Relaxed structures from a DFT study of CFO adsorbed on Ir(211)

They can include metastable forms and reference structures, such as a clean host or a free molecule. Learned potentials proposed many of the starting structures, and made any amorphous part.

A slab (CFIr72O), relaxed in rev-vdW-DF2 with the first 36 atoms held:
75
Lattice="10.5678 0 0 -2.1136 10.3543 0 0 0 25" pbc="T T F"
Ir 9.511 0.863 6
Ir 7.397 2.589 6
Ir 5.284 4.314 6
Ir 3.17 6.04 6
Ir 1.057 7.766 6
Ir -1.057 9.492 6
Ir 3.523 0 6.788
Ir 1.409 1.726 6.788
Ir -0.705 3.451 6.788
Ir 7.75 5.177 6.788
Ir 5.636 6.903 6.788
Ir 3.523 8.629 6.788
Ir 5.988 0.863 7.575
Ir 3.875 2.589 7.575
Ir 1.761 4.314 7.575
Ir -0.352 6.04 7.575
Ir 8.102 7.766 7.575
Ir 5.988 9.492 7.575
Ir 0 0 8.363
Ir 8.454 1.726 8.363
Ir 6.341 3.451 8.363
Ir 4.227 5.177 8.363
Ir 2.114 6.903 8.363
Ir 0 8.629 8.363
Ir 2.466 0.863 9.151
Ir 0.352 2.589 9.151
Ir 8.806 4.314 9.151
Ir 6.693 6.04 9.151
Ir 4.579 7.766 9.151
Ir 2.466 9.492 9.151
Ir 7.045 0 9.938
Ir 4.932 1.726 9.938
Ir 2.818 3.451 9.938
Ir 0.705 5.177 9.938
Ir -1.409 6.903 9.938
Ir 7.045 8.629 9.938
Ir 9.497 0.845 10.719
Ir 7.38 2.57 10.718
Ir 5.271 4.295 10.722
Ir 3.156 6.022 10.72
Ir 1.036 7.746 10.717
Ir -1.072 9.47 10.718
Ir 1.392 1.703 11.457
Ir 9.843 3.425 11.459
Ir 7.733 5.155 11.453
Ir 5.617 6.88 11.453
Ir 3.498 8.604 11.458
Ir 1.387 10.334 11.456
Ir 5.983 0.879 12.262
Ir 3.872 2.602 12.262
Ir 1.767 4.32 12.265
Ir -0.327 6.032 12.294
Ir 8.113 7.768 12.258
Ir 5.993 9.501 12.255
Ir 0 0.003 13.148
Ir 8.448 1.727 13.146
Ir 4.223 5.176 13.144
Ir 2.115 6.907 13.131
Ir 0.003 8.63 13.146
Ir 6.347 3.458 13.152
Ir 2.455 0.833 13.773
Ir 0.327 2.563 13.774
Ir 8.792 4.306 13.773
Ir 6.67 6.032 13.774
Ir 4.574 7.758 13.775
Ir 2.456 9.481 13.779
Ir 4.874 1.654 14.502
Ir 0.634 5.142 14.545
Ir 9.075 6.844 14.503
Ir 6.987 8.558 14.503
Ir 4.869 10.284 14.499
Ir 2.766 3.382 14.564
C 2.289 4.039 16.35
O 1.326 4.832 16.537
F 2.956 3.721 17.469

A slab (CFIr72O), relaxed in rev-vdW-DF2 with the first 36 atoms held:
75
Lattice="10.5678 0 0 -2.1136 10.3543 0 0 0 25" pbc="T T F"
Ir 9.511 0.863 6
Ir 7.397 2.589 6
Ir 5.284 4.314 6
Ir 3.17 6.04 6
Ir 1.057 7.766 6
Ir -1.057 9.492 6
Ir 3.523 0 6.788
Ir 1.409 1.726 6.788
Ir -0.705 3.451 6.788
Ir 7.75 5.177 6.788
Ir 5.636 6.903 6.788
Ir 3.523 8.629 6.788
Ir 5.988 0.863 7.575
Ir 3.875 2.589 7.575
Ir 1.761 4.314 7.575
Ir -0.352 6.04 7.575
Ir 8.102 7.766 7.575
Ir 5.988 9.492 7.575
Ir 0 0 8.363
Ir 8.454 1.726 8.363
Ir 6.341 3.451 8.363
Ir 4.227 5.177 8.363
Ir 2.114 6.903 8.363
Ir 0 8.629 8.363
Ir 2.466 0.863 9.151
Ir 0.352 2.589 9.151
Ir 8.806 4.314 9.151
Ir 6.693 6.04 9.151
Ir 4.579 7.766 9.151
Ir 2.466 9.492 9.151
Ir 7.045 0 9.938
Ir 4.932 1.726 9.938
Ir 2.818 3.451 9.938
Ir 0.705 5.177 9.938
Ir -1.409 6.903 9.938
Ir 7.045 8.629 9.938
Ir 9.498 0.848 10.714
Ir 7.387 2.573 10.719
Ir 5.266 4.298 10.72
Ir 3.154 6.023 10.723
Ir 1.047 7.752 10.722
Ir -1.068 9.474 10.721
Ir 1.396 1.703 11.448
Ir 9.842 3.428 11.45
Ir 7.726 5.146 11.456
Ir 5.614 6.88 11.453
Ir 3.493 8.61 11.476
Ir 1.401 10.32 11.476
Ir 5.984 9.498 12.244
Ir 5.99 0.868 12.255
Ir 3.897 2.58 12.278
Ir 1.767 4.32 12.254
Ir -0.349 6.047 12.256
Ir 8.112 7.765 12.252
Ir 10.566 0.002 13.145
Ir 2.111 6.902 13.139
Ir -0.011 8.624 13.129
Ir 8.447 1.731 13.154
Ir 6.329 3.438 13.154
Ir 4.23 5.174 13.151
Ir 2.422 0.874 13.758
Ir 0.332 2.573 13.771
Ir 8.792 4.296 13.774
Ir 6.679 6.029 13.775
Ir 4.579 7.733 13.771
Ir 2.452 9.468 13.928
Ir 4.874 1.696 14.543
Ir 2.735 3.409 14.501
Ir 0.641 5.099 14.5
Ir 9.094 6.819 14.502
Ir 7 8.553 14.494
Ir 4.973 10.276 14.489
C 2.296 9.753 15.877
O 4.545 0.548 16.369
F 2.051 8.785 16.763
